Relaxed structures from a DFT study of the aqueous cleavage of the Hf-O bond of Hf(OH)2F-OHf(OH)3 (a cluster model of HfO2) by H3PO4; 3 further explicit waters

They can include metastable forms and fragments. Learned potentials proposed many of the starting structures.

The reactants' complex (1 F, 14 H, 2 Hf, 13 O and 1 P atoms, singlet), relaxed in B3LYP-D4 in a continuum of water:
31
pbc="F F F"
O -0.598 3.967 -0.081
Hf -0.301 2.027 -0.004
O -2.235 1.46 0.262
O 0.46 1.331 1.728
O -0.134 0.434 -1.373
Hf 1.318 -1.198 -1.515
O 1.379 -1.072 0.75
O 2.778 0.216 -1.623
F 2.503 -2.775 -1.258
O -2.68 -2.316 3.292
P -1.879 -1.522 2.315
O -2.87 -0.855 1.259
O -0.793 -2.286 1.563
O -1.198 -0.303 3.098
O 1.781 2.441 -0.753
O -0.49 -2.456 -0.994
O 0.932 -1.509 -3.434
H -0.733 4.655 -0.746
H -2.951 2.088 0.435
H 0.993 1.869 2.333
H 1.29 -0.169 1.138
H 3.692 0.053 -1.349
H -0.579 0.276 2.571
H -2.587 0.032 0.857
H 0.625 -1.577 1.182
H 2.264 1.629 -1.129
H 1.927 3.184 -1.358
H -0.534 -3.366 -1.328
H -0.744 -2.473 -0.014
H -0.949 0.246 -1.865
H 0.311 -2.031 -3.957

The products' complex (1 F, 14 H, 2 Hf, 13 O and 1 P atoms, singlet), relaxed in B3LYP-D4 in a continuum of water:
31
pbc="F F F"
O 2.244 0.198 1.638
Hf 1.072 1.729 0.969
O -0.269 0.985 2.632
O 1.577 3.422 1.84
O 1.956 1.883 -0.791
Hf -0.02 -0.822 -2.352
O -0.571 -2.95 -2.143
O 1.911 -0.369 -2.485
F -0.408 -1.223 -4.258
O -0.095 -0.981 -0.297
P -0.399 -1.952 0.898
O 1.016 -2.152 1.614
O -0.857 -3.296 0.383
O -1.347 -1.263 1.87
O -0.89 1.981 0.058
O -3.004 0.677 0.946
O -1.071 0.897 -2.309
H 3.088 0.065 1.18
H -0.717 0.097 2.432
H 2.44 3.665 2.204
H -0.753 -3.246 -1.183
H 2.39 -0.307 -3.325
H 0.178 0.884 3.488
H -3.47 1.035 1.717
H -1.168 -3.413 -2.75
H -0.945 1.669 -0.901
H -1.707 1.581 0.488
H -1.244 1.438 -3.094
H -2.508 -0.112 1.284
H 2.052 1.159 -1.445
H 1.52 -1.281 1.692

An intermediate (1 F, 14 H, 2 Hf, 13 O and 1 P atoms, singlet), relaxed in B3LYP-D4 in a continuum of water:
31
pbc="F F F"
O 2.414 0.372 1.801
Hf 1.514 2.112 0.796
O 0.157 2.031 2.332
O 2.962 3.451 0.977
O 1.439 0.991 -0.811
Hf -0.011 -0.07 -1.686
O -1.498 -1.59 -2.433
O -1.127 1.624 -1.944
F 0.747 -0.243 -3.532
O -0.92 -0.572 0.128
P -0.597 -1.351 1.436
O 0.91 -1.668 1.449
O -1.482 -2.559 1.6
O -0.921 -0.353 2.639
O 0.005 3.323 -0.304
O -2.411 -3.389 -0.773
O 1.327 -1.868 -1.159
H 1.846 -0.486 1.692
H -0.533 2.704 2.426
H 3.688 3.66 0.373
H -1.882 -2.289 -1.809
H -2.076 1.65 -2.131
H -0.506 0.564 2.541
H -2.107 -3.105 0.135
H -1.423 -1.988 -3.314
H -0.6 3.914 0.172
H -0.545 2.765 -0.953
H 1.058 -2.736 -1.501
H -3.379 -3.404 -0.729
H 1.315 -1.939 -0.157
H 2.637 0.452 2.743

An intermediate (1 F, 14 H, 2 Hf, 13 O and 1 P atoms, singlet), relaxed in B3LYP-D4 in a continuum of water:
31
pbc="F F F"
O 2.014 0.838 1.864
Hf 0.742 2.287 1.062
O -0.583 1.758 2.539
O 1.614 4.004 1.502
O 1.366 1.399 -0.819
Hf 0.443 -0.274 -1.781
O -0.975 -1.703 -2.665
O -1.211 1.243 -2.007
F 1.067 0.127 -3.627
O -0.537 -0.751 0.012
P -0.402 -1.564 1.315
O 1.128 -1.569 1.713
O -0.915 -2.963 1.238
O -1.179 -0.771 2.438
O -0.845 2.929 -0.126
O -1.804 -3.662 -1.204
O 1.934 -1.532 -1.387
H 2.264 0.954 2.794
H -1.407 2.261 2.624
H 2.301 4.148 2.17
H -1.307 -2.5 -2.117
H -1.17 1.965 -1.275
H -0.957 0.225 2.498
H -1.473 -3.456 -0.287
H -0.921 -1.972 -3.595
H -2.122 0.909 -2.034
H -1.661 3.246 0.289
H 2.117 -1.88 -0.502
H -1.381 -4.5 -1.449
H 2.328 1.426 -0.953
H 1.531 -0.621 1.773

An intermediate (1 F, 14 H, 2 Hf, 13 O and 1 P atoms, singlet), relaxed in B3LYP-D4 in a continuum of water:
31
pbc="F F F"
O -1.442 -3.538 -1.575
Hf -0.457 -2.087 -0.73
O 0.986 -3.116 0.204
O 0.058 -1.073 -2.442
O 0.758 -0.273 0.14
Hf 0.051 1.992 -0.069
O 0.333 1.43 -2.18
O -0.534 3.813 -0.332
F 2.011 2.363 0.043
O -0.323 1.705 1.91
P -0.225 0.642 3.064
O -0.055 1.294 4.395
O 0.775 -0.423 2.652
O -1.65 -0.148 3.005
O -1.957 -1.282 0.387
O 3.224 -0.043 -0.748
O -1.954 1.146 -0.455
H -1.915 -4.25 -2.016
H 1.022 -4.081 0.145
H -0.231 -1.411 -3.303
H 0.238 0.419 -2.38
H -0.811 4.724 -0.458
H -2.413 0.389 3.278
H 3.909 -0.449 -0.194
H 1.115 1.756 -2.652
H -1.864 -1.067 1.337
H 0.83 -0.417 1.175
H 1.705 -0.315 -0.203
H 3.224 0.902 -0.505
H -2.335 1.221 -1.345
H -2.072 0.177 -0.148

A reactant or product on its own (1 F, 4 H, 1 Hf, 6 O and 1 P atoms, singlet), relaxed in B3LYP-D4 in a continuum of water:
13
pbc="F F F"
O 0.88 -3.027 -0.533
P 0.837 -1.568 -0.315
O 0.857 -0.803 -1.708
O 2.073 -1.018 0.531
O -0.367 -1.016 0.486
Hf -1.518 0.664 0.489
O -0.681 1.469 -1.107
O -1.306 1.813 2.053
F -3.418 0.342 0.139
H 0.467 0.107 -1.672
H 2.941 -1.341 0.235
H -0.251 2.336 -1.158
H -0.514 2.043 2.561
